Relaxed structures: Pmmn RuB2(110) on F-43m ZnS(100)

4 cells of RuB2(110) on 6 of ZnS(100), with [1-10] along [001]; the film is strained by −0.2% and −1.6% in the plane and +0.8% along its normal. The learned potential PET-MAD placed the film on the substrate, for up to three pairs of terminations. DFT then relaxed up to 6 Å on each side of the interface, with the rest of the substrate held and the rest of the film rigid, and the same atoms of each slab alone.

The interface (80 B, 40 Ru, 42 S and 42 Zn atoms), relaxed in r2SCAN+rVV10:
204
Lattice="3.7975 3.7975 0 -11.3925 11.3925 0 0 0 44.8" pbc="T T F"
S -0.004 1.899 7.219
S -3.802 5.696 7.219
S -7.599 9.494 7.219
Zn -0.004 0.452 8.828
Zn -0.002 3.349 8.827
Zn -3.801 4.25 8.828
Zn -3.8 7.146 8.827
Zn -7.599 8.047 8.828
Zn -7.597 10.944 8.827
S -1.901 3.8 10.09
S 1.893 3.801 10.092
S -5.699 7.598 10.09
S -1.905 7.598 10.092
S -9.496 11.395 10.09
S -5.702 11.396 10.092
Zn -1.876 5.699 11.444
Zn 1.87 5.699 11.446
Zn -5.673 9.497 11.444
Zn -1.927 9.497 11.446
Zn -9.471 13.294 11.444
Zn -5.725 13.294 11.446
S -0.003 1.899 12.772
S -3.8 5.696 12.772
S -0.003 5.697 12.801
S -7.598 9.494 12.772
S -3.8 9.494 12.801
S -7.598 13.292 12.801
Zn 0 0 14.127
Zn -3.797 3.797 14.127
Zn 0 3.797 14.127
Zn -7.595 7.595 14.127
Zn -3.797 7.595 14.127
Zn -7.595 11.393 14.127
S -1.899 3.798 15.47
S 1.899 3.797 15.47
S -5.696 7.595 15.47
S -1.899 7.595 15.47
S -9.494 11.393 15.47
S -5.696 11.393 15.47
Zn -1.899 1.899 16.812
Zn 1.899 1.899 16.812
Zn -5.696 5.696 16.812
Zn -1.899 5.696 16.812
Zn -9.494 9.494 16.812
Zn -5.696 9.494 16.812
S 0 1.899 18.155
S -3.797 5.696 18.155
S 0 5.696 18.155
S -7.595 9.494 18.155
S -3.797 9.494 18.155
S -7.595 13.291 18.155
Zn 0 0 19.498
Zn -3.797 3.797 19.498
Zn 0 3.797 19.498
Zn -7.595 7.595 19.498
Zn -3.797 7.595 19.498
Zn -7.595 11.393 19.498
S -1.911 3.791 20.813
S 1.882 3.808 20.846
S -5.683 7.647 20.826
S -9.494 11.305 20.784
S -1.879 7.61 20.884
S -5.692 11.394 20.87
Zn -9.579 13.201 22.041
Zn -1.857 5.639 22.18
Zn 1.782 5.744 22.205
Zn -5.559 5.782 22.177
Zn -9.469 9.497 22.229
Zn -5.697 9.491 22.234
S -0.036 1.833 23.388
S -3.715 9.646 23.439
S -7.687 13.199 23.408
S -3.678 5.77 23.591
S -0.072 5.67 23.654
S -7.598 9.568 23.653
Zn 2.982 3.63 24.676
Zn 0.519 3.663 24.901
Zn -3.11 7.894 24.91
Zn -0.435 7.778 25.007
Zn -3.947 11.414 24.992
Zn -7.539 11.521 24.983
S -5.356 7.63 25.456
S -1.764 2.937 25.61
S -10.049 11.435 25.581
B 1.917 3.63 26.733
B -4.943 6.614 26.929
B 0.841 1.007 27.028
B -6.58 12.106 26.974
B -2.087 3.876 27.092
B -0.968 6.463 27.082
B -3.82 9.332 27.131
B -7.732 9.424 27.156
Ru -1.87 8.407 27.329
Ru -0.04 2.918 27.496
Ru 0.985 5.649 27.531
Ru -4.666 11.306 27.501
Ru -8.49 11.394 27.471
Ru -7.502 14.152 27.475
Ru -2.891 5.757 27.603
Ru -5.735 8.587 27.59
B -0.811 0.883 27.816
B 1.922 2.103 27.881
B -3.661 3.783 27.939
B -0.946 4.907 27.931
B -6.451 6.564 27.924
B -3.821 7.685 27.929
B -9.344 9.419 27.898
B -6.618 10.549 27.917
B 0.899 2.561 29.397
B 3.561 3.677 29.371
B 0.708 6.52 29.445
B -2.127 9.352 29.399
B -7.644 11.102 29.427
B -1.985 5.407 29.456
B -4.802 8.237 29.468
B -4.98 12.22 29.455
Ru -1.084 1.784 29.906
Ru -0.046 4.553 29.917
Ru -2.878 7.408 29.925
Ru -6.782 7.473 29.936
Ru -5.723 10.244 29.934
Ru -9.626 10.34 29.906
Ru -8.585 13.105 29.916
Ru -3.95 4.623 29.965
B 0.838 0.959 30.379
B 1.972 3.63 30.394
B -2.005 3.79 30.406
B -0.884 6.466 30.423
B -4.856 6.63 30.396
B -3.718 9.323 30.413
B -7.7 9.506 30.406
B -6.582 12.172 30.404
B -0.167 1.495 31.877
B 2.506 2.614 31.875
B -3.015 4.343 31.877
B -0.343 5.462 31.875
B -5.864 7.191 31.877
B -3.191 8.31 31.875
B -8.712 10.039 31.877
B -6.039 11.158 31.875
Ru -1.091 3.496 32.362
Ru 1.663 4.532 32.364
Ru -3.939 6.344 32.362
Ru -1.185 7.38 32.364
Ru -6.787 9.192 32.362
Ru -4.033 10.228 32.364
Ru -9.635 12.041 32.362
Ru -6.881 13.076 32.364
B 3.588 3.686 32.85
B 0.74 6.534 32.85
B -2.108 9.382 32.85
B -4.956 12.23 32.85
B 0.912 2.564 32.852
B -1.936 5.412 32.852
B -4.785 8.261 32.852
B -7.633 11.109 32.852
B 1.456 1.557 34.324
B 2.578 4.231 34.323
B -1.392 4.405 34.324
B -0.27 7.079 34.323
B -4.24 7.253 34.324
B -3.118 9.927 34.323
B -7.089 10.101 34.324
B -5.966 12.775 34.323
Ru -2.144 2.445 34.771
Ru 0.619 3.481 34.775
Ru -4.992 5.293 34.771
Ru -2.229 6.329 34.775
Ru -7.84 8.142 34.771
Ru -5.077 9.177 34.775
Ru -10.688 10.99 34.771
Ru -7.925 12.025 34.775
B -0.146 1.515 35.297
B 2.538 2.632 35.299
B -2.994 4.363 35.297
B -0.31 5.48 35.299
B -5.842 7.211 35.297
B -3.158 8.328 35.299
B -8.69 10.059 35.297
B -6.006 11.176 35.299
B 0.387 0.459 36.906
B 1.482 3.162 36.906
B -2.462 3.307 36.906
B -1.367 6.01 36.906
B -5.31 6.155 36.906
B -4.215 8.858 36.906
B -8.158 9.003 36.906
B -7.063 11.706 36.906
Ru -0.476 2.392 37.2
Ru 0.563 5.148 37.2
Ru -3.324 5.24 37.2
Ru -2.285 7.996 37.2
Ru -6.172 8.088 37.2
Ru -5.133 10.844 37.2
Ru -9.02 10.936 37.2
Ru -7.981 13.692 37.2
B 1.514 1.575 37.618
B 2.598 4.288 37.612
B -1.334 4.423 37.618
B -0.25 7.136 37.612
B -4.182 7.271 37.618
B -3.098 9.984 37.612
B -7.03 10.119 37.618
B -5.946 12.833 37.612

The strained slab of Pmmn RuB2(110) alone (80 B and 40 Ru atoms), relaxed in r2SCAN+rVV10:
120
Lattice="3.7975 3.7975 0 -11.3925 11.3925 0 0 0 24" pbc="T T F"
B 0.839 0.906 6.725
B 1.93 3.612 6.726
B -2.009 3.754 6.725
B -0.918 6.46 6.726
B -4.857 6.602 6.725
B -3.766 9.308 6.726
B -7.705 9.45 6.725
B -6.614 12.156 6.726
Ru 0.013 2.887 7.169
Ru 1.063 5.635 7.169
Ru -2.835 5.735 7.169
Ru -1.785 8.483 7.169
Ru -5.683 8.583 7.169
Ru -4.633 11.331 7.169
Ru -8.531 11.431 7.169
Ru -7.481 14.179 7.169
B -0.749 0.929 7.468
B 1.953 2.024 7.469
B -3.597 3.777 7.468
B -0.895 4.872 7.469
B -6.446 6.625 7.468
B -3.743 7.72 7.469
B -9.294 9.474 7.468
B -6.591 10.568 7.469
B 0.902 2.556 9.054
B 3.581 3.676 9.054
B -1.946 5.404 9.054
B 0.733 6.524 9.054
B -4.794 8.253 9.054
B -2.115 9.372 9.054
B -7.642 11.101 9.054
B -4.964 12.22 9.054
Ru -1.073 1.796 9.576
Ru -0.028 4.549 9.574
Ru -3.921 4.644 9.576
Ru -2.876 7.397 9.574
Ru -6.769 7.492 9.576
Ru -5.724 10.245 9.574
Ru -9.617 10.34 9.576
Ru -8.572 13.093 9.574
B 0.855 0.961 10.033
B 1.985 3.628 10.032
B -1.993 3.809 10.033
B -0.863 6.476 10.032
B -4.841 6.657 10.033
B -3.711 9.324 10.032
B -7.689 9.505 10.033
B -6.56 12.173 10.032
B -0.156 1.498 11.514
B 2.517 2.616 11.512
B -3.005 4.346 11.514
B -0.332 5.465 11.512
B -5.853 7.194 11.514
B -3.18 8.313 11.512
B -8.701 10.042 11.514
B -6.028 11.161 11.512
Ru -1.08 3.499 11.998
Ru 1.674 4.534 12.001
Ru -3.928 6.347 11.998
Ru -1.174 7.382 12.001
Ru -6.776 9.195 11.998
Ru -4.022 10.23 12.001
Ru -9.624 12.043 11.998
Ru -6.87 13.079 12.001
B 0.923 2.567 12.488
B 3.599 3.689 12.486
B -1.926 5.415 12.488
B 0.751 6.537 12.486
B -4.774 8.263 12.488
B -2.097 9.385 12.486
B -7.622 11.111 12.488
B -4.946 12.233 12.486
B 1.467 1.559 13.961
B 2.589 4.234 13.959
B -1.381 4.407 13.961
B -0.259 7.082 13.959
B -4.23 7.255 13.961
B -3.107 9.93 13.959
B -7.078 10.103 13.961
B -5.955 12.778 13.959
Ru -2.133 2.448 14.408
Ru 0.63 3.483 14.412
Ru -4.981 5.296 14.408
Ru -2.218 6.331 14.412
Ru -7.829 8.144 14.408
Ru -5.066 9.179 14.412
Ru -10.677 10.992 14.408
Ru -7.914 12.027 14.412
B -0.135 1.517 14.934
B 2.549 2.634 14.935
B -2.983 4.365 14.934
B -0.299 5.482 14.935
B -5.831 7.214 14.934
B -3.147 8.331 14.935
B -8.68 10.062 14.934
B -5.995 11.179 14.935
B 0.397 0.461 16.542
B 1.492 3.164 16.542
B -2.451 3.309 16.542
B -1.356 6.013 16.542
B -5.299 6.157 16.542
B -4.204 8.861 16.542
B -8.147 9.006 16.542
B -7.052 11.709 16.542
Ru -0.465 2.394 16.836
Ru -3.313 5.242 16.836
Ru 0.574 5.15 16.836
Ru -2.274 7.998 16.836
Ru -6.161 8.091 16.836
Ru -5.122 10.846 16.836
Ru -9.009 10.939 16.836
Ru -7.97 13.694 16.836
B 2.609 4.291 17.248
B -0.239 7.139 17.248
B -3.087 9.987 17.248
B -5.935 12.835 17.248
B 1.525 1.577 17.254
B -1.323 4.425 17.254
B -4.171 7.273 17.254
B -7.019 10.121 17.254

The interface (80 B, 40 Ru, 42 S and 42 Zn atoms), relaxed in r2SCAN+rVV10:
204
Lattice="3.7975 3.7975 0 -11.3925 11.3925 0 0 0 43.2" pbc="T T F"
Zn 1.893 1.901 7.012
Zn -1.904 5.698 7.012
Zn -5.702 9.496 7.012
S -0.214 1.901 7.213
S -4.012 5.699 7.213
S 0.205 5.699 7.208
S -7.809 9.496 7.213
S -3.593 9.496 7.208
S -7.39 13.294 7.208
Zn -0.002 0.001 8.599
Zn -3.799 3.799 8.599
Zn -0.002 3.801 8.599
Zn -7.597 7.596 8.599
Zn -3.8 7.598 8.599
Zn -7.597 11.396 8.599
S 1.896 3.783 9.95
S -1.901 7.58 9.95
S -5.699 11.378 9.95
S -1.901 3.815 9.951
S -5.698 7.613 9.951
S -9.496 11.41 9.951
Zn -1.898 1.899 11.29
Zn 1.899 1.901 11.311
Zn -5.696 5.696 11.29
Zn -1.898 5.698 11.311
Zn -9.493 9.494 11.29
Zn -5.696 9.496 11.311
S 0 1.899 12.633
S -3.797 5.696 12.633
S 0 5.696 12.633
S -7.595 9.494 12.633
S -3.797 9.494 12.633
S -7.595 13.291 12.633
Zn 0 0 13.976
Zn -3.797 3.797 13.976
Zn 0 3.797 13.976
Zn -7.595 7.595 13.976
Zn -3.797 7.595 13.976
Zn -7.595 11.393 13.976
S -1.899 3.798 15.318
S 1.899 3.797 15.318
S -5.696 7.595 15.318
S -1.899 7.595 15.318
S -9.494 11.393 15.318
S -5.696 11.393 15.318
Zn -1.899 1.899 16.661
Zn 1.899 1.899 16.661
Zn -5.696 5.696 16.661
Zn -1.899 5.696 16.661
Zn -9.494 9.494 16.661
Zn -5.696 9.494 16.661
S 0 1.899 18.003
S -3.797 5.696 18.003
S 0 5.696 18.003
S -7.595 9.494 18.003
S -3.797 9.494 18.003
S -7.595 13.291 18.003
Zn -0.004 3.797 19.321
Zn -3.798 7.594 19.341
Zn -7.591 11.395 19.326
Zn -3.819 11.393 19.334
Zn 3.791 3.792 19.355
Zn -0.018 7.599 19.369
S -1.875 3.766 20.687
S 1.866 3.764 20.68
S -5.714 7.582 20.665
S -1.932 7.664 20.722
S -9.475 11.359 20.659
S -5.71 11.402 20.671
Zn 1.894 5.636 22.043
Zn -1.913 5.697 21.976
Zn -5.755 9.492 21.968
Zn -9.443 13.226 22.014
Zn -5.716 5.811 22.138
Zn -5.696 13.282 22.064
S 0.01 5.901 23.341
S -7.609 13.515 23.319
S 0.027 1.596 23.408
S -3.784 5.545 23.359
S -7.551 9.28 23.365
S -4.001 9.531 23.465
Zn -0.168 3.778 23.917
Zn -3.011 7.548 24.065
Zn -7.642 11.381 24.101
B -4.471 9.66 25.448
B 0.046 1.287 25.462
B -2.757 4.084 25.841
B -1.713 6.849 25.775
B -8.545 9.769 25.808
B 1.131 3.94 25.889
B -5.638 6.919 25.884
B -7.411 12.47 25.899
Ru 3.086 3.113 26.136
Ru 0.261 5.982 26.104
Ru -6.485 8.878 26.09
Ru -3.642 6.032 26.181
Ru -2.525 8.805 26.249
Ru -0.797 3.256 26.277
Ru -5.469 11.639 26.258
Ru -9.322 11.726 26.263
B 1.118 2.284 26.502
B 2.31 5.065 26.458
B -4.537 8.122 26.496
B -3.496 10.713 26.495
B -1.691 5.24 26.559
B -0.582 7.888 26.573
B -7.403 10.848 26.628
B -6.308 13.583 26.589
B 0.124 2.85 28.119
B 2.795 3.99 28.056
B -2.744 5.735 28.113
B -0.05 6.839 28.1
B -5.601 8.591 28.051
B -2.942 9.718 28.109
B -8.452 11.41 28.145
B -5.772 12.53 28.132
Ru -1.868 2.094 28.602
Ru -0.81 4.878 28.6
Ru -4.719 4.972 28.603
Ru -3.691 7.726 28.599
Ru -7.564 7.834 28.595
Ru -9.359 13.414 28.604
Ru -6.535 10.549 28.662
Ru -10.43 10.649 28.657
B 0.053 1.264 29.073
B 1.2 3.945 29.076
B -2.787 4.128 29.073
B -1.662 6.804 29.078
B -5.644 6.992 29.074
B -4.523 9.646 29.071
B -8.493 9.814 29.093
B -7.368 12.49 29.093
B -0.956 1.821 30.557
B 1.717 2.94 30.555
B -3.804 4.669 30.557
B -1.131 5.788 30.555
B -6.652 7.517 30.557
B -3.979 8.636 30.555
B -9.5 10.365 30.557
B -6.827 11.484 30.555
Ru 0.969 0.974 31.041
Ru -1.879 3.822 31.041
Ru 0.875 4.857 31.044
Ru -4.727 6.67 31.041
Ru -1.973 7.705 31.044
Ru -7.576 9.518 31.041
Ru -4.822 10.554 31.044
Ru -7.67 13.402 31.044
B 0.123 2.89 31.531
B 2.8 4.012 31.529
B -2.725 5.738 31.531
B -0.048 6.86 31.529
B -5.573 8.586 31.531
B -2.897 9.708 31.529
B -8.421 11.434 31.531
B -5.745 12.556 31.529
B 0.668 1.882 33.004
B 1.79 4.557 33.002
B -2.181 4.73 33.004
B -1.058 7.405 33.002
B -5.029 7.578 33.004
B -3.907 10.253 33.002
B -7.877 10.427 33.004
B -6.755 13.101 33.002
Ru 3.713 3.72 33.451
Ru -0.169 3.806 33.455
Ru 0.865 6.568 33.451
Ru -3.017 6.654 33.455
Ru -1.983 9.416 33.451
Ru -5.865 9.502 33.455
Ru -4.831 12.264 33.451
Ru -8.713 12.351 33.455
B -0.934 1.84 33.977
B 1.75 2.957 33.978
B -3.782 4.689 33.977
B -1.098 5.806 33.978
B -6.631 7.537 33.977
B -3.946 8.654 33.978
B -9.479 10.385 33.977
B -6.794 11.502 33.978
B -0.402 0.784 35.585
B 0.693 3.488 35.585
B -3.25 3.632 35.585
B -2.155 6.336 35.585
B -6.098 6.481 35.585
B -5.003 9.184 35.585
B -8.946 9.329 35.585
B -7.851 12.032 35.585
Ru 2.623 2.625 35.879
Ru -1.264 2.717 35.879
Ru -0.225 5.473 35.879
Ru -4.112 5.566 35.879
Ru -3.073 8.321 35.879
Ru -6.96 8.414 35.879
Ru -5.921 11.169 35.879
Ru -9.808 11.262 35.879
B 0.726 1.9 36.297
B 1.81 4.614 36.291
B -2.122 4.748 36.297
B -1.038 7.462 36.291
B -4.971 7.596 36.297
B -3.886 10.31 36.291
B -7.819 10.444 36.297
B -6.734 13.158 36.291
